Relaxed structures from a DFT study of these cases:
- RuO4 adsorbed on a full inhibitor layer of butanethiol (bound by BuSH → C4H9S* + ½ H2; 6.1 per nm²) on bare Cu(111)
- the reaction RuO4 → RuO3* + O* at a full inhibitor layer of butanethiol (bound by BuSH → C4H9S* + ½ H2; 6.1 per nm²) on bare Cu(111)
- the reaction [C4H8S]H* + RuO4 → [C4H8S]ORuO2(OH)* at a full inhibitor layer of butanethiol (bound by BuSH → C4H9S* + ½ H2; 6.1 per nm²) on bare Cu(111)
- RuO4 adsorbed on a full inhibitor layer of butanethiol (bound by BuSH → C4H9S* + ½ H2; 6.1 per nm²), less one molecule per cell, on bare Cu(111)

They can include metastable forms and reference structures, such as a clean host or a free molecule. Learned potentials proposed many of the starting structures, and made any amorphous part.

A slab (C36Cu108H81O4RuS9), relaxed in r2SCAN+rVV10 with the first 54 atoms held:
239
Lattice="13.0813 0 0 -6.5407 11.3288 0 0 0 30" pbc="T T F"
Cu 2.907 0 6
Cu 7.267 0 6
Cu 11.628 0 6
Cu 0.727 1.259 6
Cu 5.087 1.259 6
Cu 9.448 1.259 6
Cu -1.454 2.518 6
Cu 2.907 2.518 6
Cu 7.267 2.518 6
Cu 0.727 3.776 6
Cu 5.087 3.776 6
Cu 9.448 3.776 6
Cu -1.454 5.035 6
Cu 2.907 5.035 6
Cu 7.267 5.035 6
Cu -3.634 6.294 6
Cu 0.727 6.294 6
Cu 5.087 6.294 6
Cu -1.454 7.553 6
Cu 2.907 7.553 6
Cu 7.267 7.553 6
Cu -3.634 8.811 6
Cu 0.727 8.811 6
Cu 5.087 8.811 6
Cu -5.814 10.07 6
Cu -1.453 10.07 6
Cu 2.907 10.07 6
Cu 1.454 0 8.056
Cu 5.814 0 8.056
Cu 10.174 0 8.056
Cu -0.727 1.259 8.056
Cu 3.634 1.259 8.056
Cu 7.994 1.259 8.056
Cu 1.454 2.518 8.056
Cu 5.814 2.518 8.056
Cu 10.174 2.518 8.056
Cu -0.727 3.776 8.056
Cu 3.634 3.776 8.056
Cu 7.994 3.776 8.056
Cu -2.907 5.035 8.056
Cu 1.454 5.035 8.056
Cu 5.814 5.035 8.056
Cu -0.727 6.294 8.056
Cu 3.634 6.294 8.056
Cu 7.994 6.294 8.056
Cu -2.907 7.553 8.056
Cu 1.454 7.553 8.056
Cu 5.814 7.553 8.056
Cu -5.087 8.811 8.056
Cu -0.727 8.811 8.056
Cu 3.634 8.811 8.056
Cu -2.907 10.07 8.056
Cu 1.454 10.07 8.056
Cu 5.814 10.07 8.056
Cu 4.356 0.003 10.077
Cu 6.545 1.246 10.12
Cu 2.152 1.26 10.112
Cu 10.89 1.257 10.128
Cu 0 2.533 10.105
Cu 4.35 2.51 10.094
Cu 8.732 2.516 10.107
Cu -2.172 3.781 10.136
Cu 2.176 3.752 10.128
Cu 6.543 3.756 10.107
Cu -0.02 5.021 10.129
Cu 4.346 5.025 10.109
Cu 8.699 5.025 10.121
Cu -2.196 6.272 10.084
Cu 2.175 6.284 10.123
Cu 6.542 6.298 10.115
Cu -0.003 7.538 10.09
Cu 4.361 7.522 10.107
Cu 8.73 7.526 10.146
Cu -2.22 8.818 10.079
Cu 2.165 8.794 10.087
Cu 6.532 8.793 10.117
Cu -4.369 10.055 10.095
Cu -0.005 10.053 10.116
Cu 4.372 10.064 10.089
Cu 2.193 11.304 10.087
Cu 6.543 11.311 10.094
Cu -1.546 7.598 12.015
Cu 5.156 1.247 12.138
Cu 0.685 1.278 12.147
Cu 5.056 3.71 12.1
Cu 2.877 7.533 12.15
Cu 5.119 8.819 12.126
Cu 2.946 10.026 12.114
Cu -5.808 10.114 12.148
Cu -1.474 10.131 12.099
Cu 0.759 11.216 12.128
Cu -3.699 11.305 12.08
Cu 5.08 11.265 12.131
Cu 9.446 1.213 12.166
Cu 2.897 2.499 12.19
Cu -1.455 2.596 12.153
Cu 7.285 2.577 12.154
Cu 9.478 3.733 12.157
Cu 0.698 3.793 12.199
Cu 2.923 5.035 12.164
Cu 7.277 5.036 12.157
Cu 0.767 6.297 12.166
Cu 5.087 6.3 12.166
Cu 9.441 6.275 12.203
Cu 7.286 7.513 12.19
Cu -3.695 8.81 12.246
Cu 0.769 8.787 12.156
Cu -1.469 5.067 12.279
O -0.695 6.519 13.383
O -2.109 8.961 13.518
S 3.725 1.172 13.859
S 7.833 1.218 13.862
S 12.156 1.244 13.885
S 5.829 5.017 13.888
S 1.972 4.218 14.03
S 9.421 4.902 14.049
S 4.037 8.159 13.953
S 7.498 8.879 14.014
O 0.845 8.679 14.072
Ru -0.776 8.311 14.742
H 0.746 6.03 15.044
H 4.125 10.32 15.012
H -1.509 5.294 15.088
H 0.967 0.46 15.16
H 9.663 2.072 15.158
H 4.239 3.064 15.225
H 2.503 6.249 15.19
H -3.705 8.003 15.236
H -3.656 9.769 15.17
C 0.228 1.247 15.329
H 0.733 2.217 15.294
H -2.039 3.607 15.276
C -2.355 4.653 15.332
C 1.682 5.533 15.292
H 6.082 6.902 15.316
C -4.304 8.91 15.342
C 3.645 9.376 15.283
H 2.559 9.496 15.289
C 8.832 1.41 15.402
C 4.317 1.99 15.401
H 5.367 1.703 15.464
H 7.42 5.739 15.509
C 6.333 5.849 15.456
H 9.226 0.419 15.627
S -0.911 10.223 15.949
O -1.144 7.248 16.026
H 7.673 2.965 16.316
H 3.298 0.472 16.533
C 7.989 1.94 16.542
H 5.288 8.784 16.518
H 12.12 0.019 16.61
C -0.562 1.037 16.608
H 7.077 1.342 16.621
C 3.526 1.539 16.614
H 11.654 1.709 16.619
H 2.575 2.073 16.643
H 4.555 5.381 16.569
C 4.195 8.814 16.586
H 0.762 4.242 16.731
H 5.823 4.173 16.7
C 1.637 4.9 16.669
C 10.131 5.011 16.682
C 5.64 5.251 16.663
H -3.275 6.057 16.655
H 3.867 7.773 16.689
C -4.971 8.963 16.704
H 2.517 4.262 16.819
H 7.461 8.092 16.828
H -5.616 9.848 16.774
H 9.235 4.409 16.87
H 0.971 9.159 16.95
C 0.223 9.863 17.324
H -1.083 5.456 17.609
H 0.734 6.608 17.621
H 0.747 10.789 17.585
H -3.26 8.13 17.695
H -3.298 9.867 17.701
H 4.09 10.634 17.738
H 0.682 2.284 17.835
H 9.672 2.468 17.784
C -1.956 4.837 17.823
C 1.573 5.927 17.796
H 2.479 6.545 17.77
C -3.933 8.985 17.821
C 3.777 9.591 17.83
H 1.131 0.595 17.863
H 5.227 1.175 17.852
C 0.271 1.27 17.865
C 4.315 1.779 17.898
C 8.746 1.89 17.867
H 4.64 2.824 17.935
H -1.604 3.797 17.854
H 5.99 6.98 17.889
H 2.689 9.609 17.897
C 6.129 5.898 17.958
H 9.054 0.857 18.065
H 7.21 5.736 18.056
H -0.989 8.367 18.268
C -0.474 9.291 18.55
H 7.597 3.439 18.851
H -1.247 9.992 18.888
C 7.916 2.41 19.031
H 4.328 5.551 19.107
C 4.345 8.992 19.109
H 5.439 8.972 19.089
H 3.217 0.402 19.17
C -0.523 1.086 19.151
C 3.548 1.444 19.17
H 11.687 1.747 19.177
H 7.015 1.807 19.172
H 0.519 4.679 19.22
C -2.55 5.227 19.17
C 1.445 5.257 19.158
C 5.405 5.385 19.194
H -2.845 6.28 19.17
H 4.001 7.964 19.245
C -4.557 8.964 19.208
H 12.199 0.061 19.252
H 2.661 2.072 19.276
H 5.561 4.315 19.34
H 2.274 4.566 19.333
H 1.281 8.335 19.348
H 9.641 4.635 19.398
H 7.923 8.062 19.357
H -5.212 9.827 19.361
C 0.495 9.015 19.695
H 0.091 1.31 20.026
H 8.48 2.393 19.966
H -1.837 5.082 19.984
H 1.439 5.985 19.973
H -3.792 8.985 19.989
H 4.037 9.564 19.987
H 1.001 9.946 19.979
H 4.171 1.595 20.055
H 5.747 5.898 20.096
H -0.697 7.473 20.636
C -0.208 8.413 20.903
H -0.979 9.089 21.283
H 0.488 8.21 21.719

A slab (C36Cu108H81S9), relaxed in r2SCAN+rVV10 with the first 54 atoms held:
234
Lattice="13.0813 0 0 -6.5407 11.3288 0 0 0 27.5" pbc="T T F"
Cu 2.907 0 6
Cu 7.267 0 6
Cu 11.628 0 6
Cu 0.727 1.259 6
Cu 5.087 1.259 6
Cu 9.448 1.259 6
Cu -1.454 2.518 6
Cu 2.907 2.518 6
Cu 7.267 2.518 6
Cu 0.727 3.776 6
Cu 5.087 3.776 6
Cu 9.448 3.776 6
Cu -1.454 5.035 6
Cu 2.907 5.035 6
Cu 7.267 5.035 6
Cu -3.634 6.294 6
Cu 0.727 6.294 6
Cu 5.087 6.294 6
Cu -1.454 7.553 6
Cu 2.907 7.553 6
Cu 7.267 7.553 6
Cu -3.634 8.811 6
Cu 0.727 8.811 6
Cu 5.087 8.811 6
Cu -5.814 10.07 6
Cu -1.453 10.07 6
Cu 2.907 10.07 6
Cu 1.454 0 8.055
Cu 5.814 0 8.055
Cu 10.174 0 8.055
Cu -0.727 1.259 8.055
Cu 3.634 1.259 8.055
Cu 7.994 1.259 8.055
Cu 1.454 2.518 8.055
Cu 5.814 2.518 8.055
Cu 10.174 2.518 8.055
Cu -0.727 3.776 8.055
Cu 3.634 3.776 8.055
Cu 7.994 3.776 8.055
Cu -2.907 5.035 8.055
Cu 1.454 5.035 8.055
Cu 5.814 5.035 8.055
Cu -0.727 6.294 8.055
Cu 3.634 6.294 8.055
Cu 7.994 6.294 8.055
Cu -2.907 7.553 8.055
Cu 1.454 7.553 8.055
Cu 5.814 7.553 8.055
Cu -5.087 8.811 8.055
Cu -0.727 8.811 8.055
Cu 3.634 8.811 8.055
Cu -2.907 10.07 8.055
Cu 1.454 10.07 8.055
Cu 5.814 10.07 8.055
Cu 10.885 1.238 10.129
Cu 2.172 1.257 10.131
Cu 6.527 1.256 10.129
Cu -0.01 2.501 10.075
Cu 4.363 2.534 10.109
Cu 8.719 2.513 10.095
Cu 2.176 3.765 10.108
Cu 6.537 3.762 10.102
Cu 10.896 3.754 10.094
Cu -0.029 5.025 10.112
Cu 4.349 5.032 10.128
Cu 8.714 5.026 10.115
Cu -2.185 6.297 10.09
Cu 2.165 6.28 10.088
Cu 6.537 6.314 10.111
Cu 0.001 7.525 10.101
Cu 4.358 7.527 10.119
Cu 8.719 7.532 10.098
Cu -2.186 8.813 10.116
Cu 2.159 8.803 10.113
Cu 6.533 8.806 10.123
Cu -4.362 10.08 10.093
Cu -0.006 10.071 10.093
Cu 4.356 10.059 10.105
Cu -2.174 11.319 10.101
Cu 2.182 11.302 10.102
Cu 6.543 11.297 10.109
Cu 9.447 1.239 12.145
Cu 0.731 1.252 12.143
Cu -1.474 2.555 12.131
Cu 0.669 3.721 12.093
Cu 9.446 3.737 12.148
Cu -1.49 5.037 12.14
Cu 2.936 5.055 12.146
Cu 7.279 5.057 12.108
Cu -1.459 7.527 12.136
Cu 2.855 7.505 12.098
Cu -3.624 8.815 12.106
Cu 0.701 8.797 12.137
Cu 5.137 8.799 12.137
Cu -3.622 11.279 12.142
Cu 0.724 11.287 12.122
Cu 5.092 11.265 12.149
Cu 5.091 1.281 12.15
Cu 2.904 2.588 12.153
Cu 7.27 2.586 12.152
Cu 5.127 3.775 12.186
Cu -3.622 6.348 12.161
Cu 0.687 6.295 12.17
Cu 5.123 6.324 12.201
Cu 7.314 7.529 12.189
Cu -5.768 10.091 12.178
Cu -1.45 10.117 12.176
Cu 2.89 10.072 12.169
S 3.544 1.244 13.899
S 7.942 1.332 13.901
S 12.282 1.283 13.899
S 1.472 5.024 13.869
S 3.71 8.83 13.871
S 10.026 5.061 13.953
S -0.774 8.866 13.969
S 5.198 5.031 14.072
S 7.476 8.823 14.052
H -3.537 7.924 14.946
H 7.317 4.273 14.996
H -3.539 9.697 14.98
H -1.042 4.36 15.106
H 7.143 6.033 15.106
H -1.227 6.127 15.096
H 1.361 8.499 15.053
H 0.9 10.204 15.066
H 5.354 0.349 15.205
H 1.099 2.04 15.182
H 9.458 2.656 15.209
C 6.625 5.08 15.248
C -4.141 8.806 15.181
C 0.537 9.187 15.241
H 4.934 10.368 15.231
H 0.855 0.289 15.318
H 9.858 0.94 15.298
C 4.705 1.218 15.341
C 0.352 1.261 15.349
H 5.314 2.122 15.262
C -1.748 5.18 15.261
H 2.67 6.511 15.303
C 9.039 1.657 15.354
C 1.838 5.826 15.488
C 4.148 9.647 15.465
H 0.948 6.399 15.762
H 3.251 10.183 15.791
H 5.474 8.111 16.145
H 3.072 4.25 16.229
C 2.178 4.797 16.545
C 4.589 8.643 16.509
H 3.279 0.269 16.634
H 7.653 0.613 16.618
C 3.928 1.152 16.643
C -0.421 1.466 16.637
C 8.253 1.529 16.645
H -0.9 2.453 16.624
H 1.364 4.066 16.619
C -2.413 5.12 16.623
H 3.804 7.894 16.649
C -4.644 8.772 16.614
C -0.048 9.011 16.625
H 11.846 0.738 16.698
H 3.262 2.018 16.713
H 7.533 2.351 16.723
H 10.122 4.175 16.715
C 6.085 4.938 16.665
H -3.171 5.908 16.689
H 7.796 7.893 16.746
H -0.531 8.03 16.691
H 5.556 3.98 16.752
H 5.332 5.715 16.843
H -5.288 9.642 16.791
H -0.847 9.744 16.778
H 7.942 4.279 17.547
H -2.86 7.903 17.459
H -2.91 9.645 17.537
H 1.765 8.374 17.592
H 5.589 0.321 17.737
H -0.679 4.456 17.72
C 7.164 5.024 17.741
H 7.666 5.995 17.675
H -0.883 6.193 17.693
C -3.528 8.749 17.653
C 0.99 9.136 17.735
H 5.706 10.035 17.71
H 1.5 10.102 17.656
H 9.835 0.635 17.78
H 1.276 2.067 17.815
C -1.433 5.25 17.784
H 3.218 6.185 17.809
C 4.887 9.32 17.844
H 0.951 0.353 17.868
C 4.843 1.112 17.865
C 0.464 1.336 17.873
C 9.163 1.495 17.87
H 5.414 2.046 17.917
H 9.813 2.376 17.873
C 2.414 5.448 17.905
H 1.518 6.006 18.204
H 4.014 9.906 18.155
H 6.101 7.715 18.633
H 3.656 3.859 18.686
C 5.248 8.326 18.936
C 2.779 4.439 18.984
C 6.603 4.829 19.144
C -2.138 5.193 19.133
H 4.412 7.652 19.143
C -4.063 8.674 19.077
C 0.368 8.992 19.119
H 7.745 0.535 19.204
C 4.09 0.893 19.171
C 8.396 1.413 19.182
C -0.31 1.521 19.171
H -0.783 2.506 19.21
H 1.958 3.74 19.162
H 6.135 3.846 19.248
H -2.865 6.003 19.226
H 8.451 7.754 19.237
H -0.113 8.016 19.232
H -2.959 11.255 19.173
H 11.978 0.774 19.264
H 3.331 1.662 19.326
H 7.765 2.292 19.324
H 10.399 4.251 19.251
H -4.737 9.51 19.287
H -0.4 9.755 19.283
H 5.838 5.573 19.371
H -3.256 8.701 19.812
H 3.011 4.928 19.932
H 7.385 4.906 19.903
H 5.512 8.826 19.87
H 1.114 9.092 19.91
H 4.768 0.916 20.028
H 9.074 1.347 20.036
H 0.342 1.429 20.042
H -1.434 5.277 19.964

A slab (C36Cu108H81O4RuS9, net moment 1 μB), relaxed in r2SCAN+rVV10 with the first 54 atoms held:
239
Lattice="13.0813 0 0 -6.5407 11.3288 0 0 0 30" pbc="T T F"
Cu 2.907 0 6
Cu 7.267 0 6
Cu 11.628 0 6
Cu 0.727 1.259 6
Cu 5.087 1.259 6
Cu 9.448 1.259 6
Cu -1.454 2.518 6
Cu 2.907 2.518 6
Cu 7.267 2.518 6
Cu 0.727 3.776 6
Cu 5.087 3.776 6
Cu 9.448 3.776 6
Cu -1.454 5.035 6
Cu 2.907 5.035 6
Cu 7.267 5.035 6
Cu -3.634 6.294 6
Cu 0.727 6.294 6
Cu 5.087 6.294 6
Cu -1.454 7.553 6
Cu 2.907 7.553 6
Cu 7.267 7.553 6
Cu -3.634 8.811 6
Cu 0.727 8.811 6
Cu 5.087 8.811 6
Cu -5.814 10.07 6
Cu -1.453 10.07 6
Cu 2.907 10.07 6
Cu 1.454 0 8.056
Cu 5.814 0 8.056
Cu 10.174 0 8.056
Cu -0.727 1.259 8.056
Cu 3.634 1.259 8.056
Cu 7.994 1.259 8.056
Cu 1.454 2.518 8.056
Cu 5.814 2.518 8.056
Cu 10.174 2.518 8.056
Cu -0.727 3.776 8.056
Cu 3.634 3.776 8.056
Cu 7.994 3.776 8.056
Cu -2.907 5.035 8.056
Cu 1.454 5.035 8.056
Cu 5.814 5.035 8.056
Cu -0.727 6.294 8.056
Cu 3.634 6.294 8.056
Cu 7.994 6.294 8.056
Cu -2.907 7.553 8.056
Cu 1.454 7.553 8.056
Cu 5.814 7.553 8.056
Cu -5.087 8.811 8.056
Cu -0.727 8.811 8.056
Cu 3.634 8.811 8.056
Cu -2.907 10.07 8.056
Cu 1.454 10.07 8.056
Cu 5.814 10.07 8.056
Cu 4.357 0.001 10.08
Cu 6.546 1.246 10.12
Cu 2.153 1.259 10.113
Cu 10.89 1.257 10.125
Cu 0 2.533 10.105
Cu 4.351 2.509 10.095
Cu 8.731 2.517 10.105
Cu -2.172 3.78 10.136
Cu 2.177 3.752 10.127
Cu 6.543 3.757 10.106
Cu -0.018 5.022 10.127
Cu 4.348 5.025 10.107
Cu 8.699 5.026 10.122
Cu -2.196 6.273 10.081
Cu 2.178 6.285 10.122
Cu 6.542 6.299 10.115
Cu 0 7.538 10.088
Cu 4.36 7.523 10.108
Cu 8.729 7.527 10.147
Cu -2.22 8.82 10.077
Cu 2.165 8.794 10.09
Cu 6.532 8.794 10.116
Cu -4.369 10.055 10.097
Cu -0.005 10.051 10.122
Cu 4.37 10.065 10.089
Cu 2.192 11.303 10.09
Cu 6.542 11.312 10.094
Cu -1.542 7.601 12.008
Cu 5.16 1.244 12.138
Cu 0.687 1.278 12.148
Cu 5.056 3.709 12.1
Cu 5.12 8.82 12.124
Cu 2.946 10.027 12.119
Cu -5.809 10.115 12.148
Cu -1.476 10.124 12.11
Cu 0.756 11.211 12.136
Cu -3.7 11.306 12.083
Cu 5.082 11.266 12.129
Cu 9.45 1.214 12.161
Cu 2.898 2.498 12.194
Cu -1.455 2.594 12.153
Cu 7.284 2.582 12.152
Cu 9.478 3.733 12.159
Cu 0.697 3.792 12.197
Cu 2.926 5.034 12.162
Cu 7.276 5.039 12.158
Cu 0.772 6.291 12.165
Cu 5.087 6.3 12.165
Cu 9.442 6.276 12.203
Cu 2.877 7.532 12.157
Cu 7.283 7.513 12.19
Cu 0.764 8.783 12.162
Cu -1.472 5.064 12.27
Cu -3.7 8.808 12.25
O -0.703 6.51 13.368
O -2.144 8.96 13.523
S 7.852 1.226 13.847
S 3.731 1.167 13.857
S 12.161 1.245 13.884
S 5.828 5.016 13.888
S 1.972 4.217 14.023
S 9.421 4.908 14.048
S 4.048 8.161 13.952
S 7.51 8.88 14.013
O 0.885 8.674 14.064
Ru -0.772 8.314 14.695
H 0.762 6.038 15.046
H 4.123 10.32 15.015
H -1.507 5.312 15.082
H 0.966 0.464 15.168
H 9.677 2.048 15.165
H 4.237 3.061 15.224
H 2.521 6.238 15.189
H -3.703 8.002 15.248
H -3.647 9.767 15.182
C 0.228 1.253 15.332
H 0.733 2.222 15.296
H -2.041 3.627 15.288
C -2.353 4.674 15.333
C 1.693 5.531 15.29
H 6.078 6.902 15.316
C 3.648 9.374 15.285
H 2.561 9.483 15.289
C 8.832 1.401 15.401
C 4.316 1.987 15.401
C -4.3 8.911 15.351
H 5.366 1.698 15.465
H 7.419 5.742 15.507
C 6.332 5.849 15.456
H 9.203 0.402 15.629
S -0.886 10.245 15.93
O -1.052 7.281 16.034
H 7.678 2.97 16.298
H 3.307 0.464 16.534
C 7.989 1.945 16.534
H 5.294 8.792 16.524
H 12.11 0.03 16.611
C -0.567 1.047 16.61
H 7.077 1.349 16.62
C 3.526 1.533 16.613
H 11.652 1.724 16.618
H 2.572 2.062 16.641
H 4.556 5.376 16.571
H -3.26 6.095 16.646
C 4.201 8.814 16.588
H 0.759 4.245 16.726
H 5.828 4.171 16.7
C 1.642 4.893 16.666
C 10.135 5.046 16.68
C 5.642 5.248 16.664
H 3.879 7.77 16.689
C -4.974 8.968 16.708
H 2.515 4.246 16.814
H 7.455 8.099 16.832
H -5.616 9.855 16.775
H 9.234 4.453 16.872
H 0.955 9.128 16.95
C 0.224 9.852 17.318
H -1.081 5.493 17.608
H 0.757 6.611 17.617
H 0.771 10.766 17.575
H -3.268 8.132 17.705
H -3.297 9.867 17.704
H 4.078 10.631 17.742
H 0.679 2.29 17.838
H 9.672 2.491 17.768
H -1.598 3.831 17.848
C -1.952 4.87 17.821
C 1.589 5.921 17.793
H 2.502 6.529 17.768
C -3.938 8.989 17.827
C 3.771 9.586 17.831
H 1.122 0.598 17.867
H 5.227 1.178 17.851
C 0.264 1.277 17.867
C 4.313 1.78 17.897
C 8.751 1.906 17.856
H 4.635 2.826 17.932
H 5.988 6.979 17.889
H 2.683 9.596 17.891
C 6.13 5.897 17.958
H 9.066 0.876 18.057
H 7.212 5.738 18.056
H -1.008 8.384 18.273
C -0.481 9.303 18.549
H 7.599 3.452 18.842
H -1.243 10.017 18.882
C 7.921 2.424 19.022
H 4.331 5.546 19.109
C 4.338 8.99 19.111
H 5.431 8.979 19.098
H 3.221 0.4 19.17
C -0.533 1.096 19.151
C 3.548 1.444 19.169
H 7.023 1.817 19.164
H 11.68 1.761 19.176
H 0.523 4.679 19.215
C -2.548 5.253 19.168
C 1.452 5.252 19.155
C 5.408 5.382 19.195
H -2.851 6.304 19.172
H 4.001 7.958 19.243
C -4.564 8.975 19.213
H 12.183 0.072 19.251
H 2.658 2.069 19.275
H 5.565 4.311 19.339
H 2.276 4.556 19.334
H 1.268 8.336 19.349
H 9.648 4.654 19.396
H 7.913 8.076 19.365
H -5.217 9.841 19.362
C 0.487 9.022 19.694
H 0.08 1.315 20.028
H 8.487 2.409 19.955
H -1.832 5.112 19.982
H 1.448 5.981 19.969
H -3.801 8.998 19.994
H 4.018 9.556 19.989
H 1 9.95 19.976
H 4.17 1.598 20.053
H 5.751 5.894 20.096
H -0.71 7.488 20.642
C -0.217 8.427 20.906
H -0.985 9.106 21.285
H 0.48 8.223 21.722

A slab (C36Cu108H81O4RuS9), relaxed in r2SCAN+rVV10 with the first 54 atoms held:
239
Lattice="13.0813 0 0 -6.5407 11.3288 0 0 0 30" pbc="T T F"
Cu 2.907 0 6
Cu 7.267 0 6
Cu 11.628 0 6
Cu 0.727 1.259 6
Cu 5.087 1.259 6
Cu 9.448 1.259 6
Cu -1.454 2.518 6
Cu 2.907 2.518 6
Cu 7.267 2.518 6
Cu 0.727 3.776 6
Cu 5.087 3.776 6
Cu 9.448 3.776 6
Cu -1.454 5.035 6
Cu 2.907 5.035 6
Cu 7.267 5.035 6
Cu -3.634 6.294 6
Cu 0.727 6.294 6
Cu 5.087 6.294 6
Cu -1.454 7.553 6
Cu 2.907 7.553 6
Cu 7.267 7.553 6
Cu -3.634 8.811 6
Cu 0.727 8.811 6
Cu 5.087 8.811 6
Cu -5.814 10.07 6
Cu -1.453 10.07 6
Cu 2.907 10.07 6
Cu 1.454 0 8.056
Cu 5.814 0 8.056
Cu 10.174 0 8.056
Cu -0.727 1.259 8.056
Cu 3.634 1.259 8.056
Cu 7.994 1.259 8.056
Cu 1.454 2.518 8.056
Cu 5.814 2.518 8.056
Cu 10.174 2.518 8.056
Cu -0.727 3.776 8.056
Cu 3.634 3.776 8.056
Cu 7.994 3.776 8.056
Cu -2.907 5.035 8.056
Cu 1.454 5.035 8.056
Cu 5.814 5.035 8.056
Cu -0.727 6.294 8.056
Cu 3.634 6.294 8.056
Cu 7.994 6.294 8.056
Cu -2.907 7.553 8.056
Cu 1.454 7.553 8.056
Cu 5.814 7.553 8.056
Cu -5.087 8.811 8.056
Cu -0.727 8.811 8.056
Cu 3.634 8.811 8.056
Cu -2.907 10.07 8.056
Cu 1.454 10.07 8.056
Cu 5.814 10.07 8.056
Cu 2.166 1.248 10.133
Cu 6.526 1.248 10.134
Cu 10.885 1.25 10.133
Cu -0.004 2.517 10.094
Cu 4.357 2.515 10.094
Cu 8.716 2.517 10.094
Cu 2.178 3.756 10.095
Cu 6.538 3.756 10.095
Cu 10.898 3.758 10.094
Cu -0.014 5.025 10.132
Cu 4.345 5.024 10.132
Cu 8.707 5.026 10.134
Cu -2.184 6.294 10.096
Cu 2.175 6.291 10.093
Cu 6.536 6.291 10.092
Cu -0.003 7.534 10.099
Cu 4.358 7.532 10.093
Cu 8.719 7.532 10.095
Cu -2.194 8.801 10.135
Cu 2.166 8.801 10.132
Cu 6.525 8.801 10.13
Cu -4.364 10.068 10.092
Cu -0.004 10.067 10.095
Cu 4.356 10.069 10.092
Cu -2.182 11.309 10.096
Cu 2.178 11.309 10.096
Cu 6.537 11.311 10.092
Cu 0.732 1.253 12.146
Cu 5.092 1.251 12.15
Cu 9.452 1.254 12.148
Cu -1.448 2.562 12.144
Cu 2.914 2.557 12.146
Cu 7.273 2.56 12.147
Cu 0.733 3.72 12.148
Cu 5.094 3.719 12.146
Cu 9.454 3.721 12.147
Cu -1.446 5.032 12.146
Cu 2.913 5.027 12.147
Cu 7.275 5.028 12.146
Cu 0.734 6.333 12.148
Cu 5.094 6.333 12.145
Cu 2.915 7.492 12.143
Cu 7.271 7.494 12.141
Cu -3.628 8.804 12.145
Cu 0.739 8.804 12.149
Cu 5.087 8.804 12.144
Cu -5.812 10.113 12.137
Cu -1.448 10.107 12.148
Cu 2.916 10.113 12.147
Cu -3.628 11.27 12.147
Cu 0.732 11.271 12.146
Cu 5.092 11.274 12.145
Cu -3.626 6.334 12.152
Cu -1.447 7.502 12.156
S 3.57 1.241 13.91
S 7.93 1.25 13.907
S 12.288 1.242 13.903
S 1.401 5.015 13.911
S 5.756 5.027 13.906
S 10.124 5.018 13.912
S -0.746 8.803 13.919
S 3.545 8.797 13.906
S 7.923 8.8 13.894
H -1.163 4.123 15.247
H 3.22 4.121 15.213
H 7.564 4.171 15.245
H 5.334 7.89 15.23
H 5.361 9.66 15.224
H 0.942 0.274 15.256
H 5.33 0.307 15.258
H 9.69 0.343 15.272
H 1.014 2.042 15.272
H 5.352 2.078 15.29
H 9.72 2.114 15.261
H -1.176 5.893 15.269
H 3.147 5.888 15.311
H 7.519 5.94 15.261
H -3.418 7.848 15.25
H 0.964 7.822 15.3
C 4.716 8.785 15.339
H -3.354 9.618 15.259
H 1.038 9.593 15.338
C 0.344 1.184 15.362
C 4.707 1.199 15.371
C 9.072 1.24 15.365
C -1.803 5.002 15.362
C 2.551 4.972 15.364
C 6.909 5.038 15.357
C 0.367 8.733 15.403
C -4.019 8.756 15.35
C -0.457 1.207 16.65
H 1.172 3.944 16.648
H -1.224 7.938 16.593
H 7.552 7.935 16.633
C -4.831 8.779 16.63
C 3.953 8.801 16.649
H 3.233 0.32 16.664
H 7.591 0.401 16.674
H 11.919 0.368 16.659
C 3.903 1.189 16.658
C 8.268 1.264 16.65
H -1.069 2.116 16.682
H 3.252 2.071 16.687
H 7.624 2.152 16.659
H 5.502 4.099 16.677
H 9.859 4.087 16.688
C 1.764 4.868 16.655
C -2.589 4.982 16.659
C 6.119 5.006 16.65
H 1.037 5.686 16.707
H -3.277 5.835 16.681
H 5.416 5.847 16.673
H 3.281 7.936 16.697
C -0.471 8.731 16.667
H -5.451 9.681 16.651
H -1.031 9.671 16.734
H 3.309 9.689 16.688
H 3.411 4.102 17.809
H -1.048 5.906 17.846
H 7.632 5.957 17.848
H -3.353 7.806 17.837
H 5.53 7.905 17.8
H 5.566 9.652 17.791
H 1.043 0.236 17.851
H 5.434 0.281 17.869
H 9.75 0.342 17.91
C 0.432 1.145 17.889
C 4.786 1.166 17.902
C 9.145 1.255 17.899
H 1.142 1.978 17.866
H 5.463 2.028 17.883
H 9.859 2.085 17.853
H -1.003 4.163 17.867
H 7.718 4.213 17.855
C 2.659 4.896 17.892
C -1.688 5.018 17.89
C 7.014 5.053 17.885
H 3.223 5.836 17.908
H 0.882 7.554 17.869
C 0.347 8.507 17.938
C -3.955 8.72 17.877
C 4.889 8.792 17.854
H -3.241 9.553 17.858
H 1.117 9.281 18.047
H -1.507 7.965 18.882
H 7.561 0.57 19.211
C -0.362 1.179 19.187
C 3.983 1.169 19.196
C 8.326 1.35 19.179
H 7.805 2.309 19.245
H 1.327 3.799 19.21
C 1.882 4.741 19.192
C -2.468 5.016 19.198
C 6.223 5.02 19.186
H -3.155 5.867 19.249
H 7.639 7.908 19.236
C -0.56 8.436 19.17
C -4.75 8.751 19.175
C 4.143 8.809 19.177
H 3.321 0.3 19.251
H 12.029 0.333 19.252
H -0.956 2.094 19.263
H 3.358 2.063 19.268
H 5.622 4.109 19.26
H 10.013 4.108 19.3
H 1.162 5.552 19.328
H 5.537 5.868 19.256
H 3.478 7.948 19.272
H -5.344 9.666 19.255
H 3.529 9.708 19.283
H -0.83 9.439 19.538
H -4.092 8.705 20.045
H 4.826 8.78 20.028
H 0.296 1.14 20.057
H 4.636 1.148 20.071
H 8.945 1.236 20.07
H 2.55 4.757 20.055
H -1.798 5.082 20.056
H 6.884 5.053 20.055
H 0.958 9.909 20.077
O -0.057 7.6 20.195
O 1.407 9.808 20.926
O 2.498 7.17 21.508
Ru 1.079 8.084 21.638
O 0.134 8.21 23.026
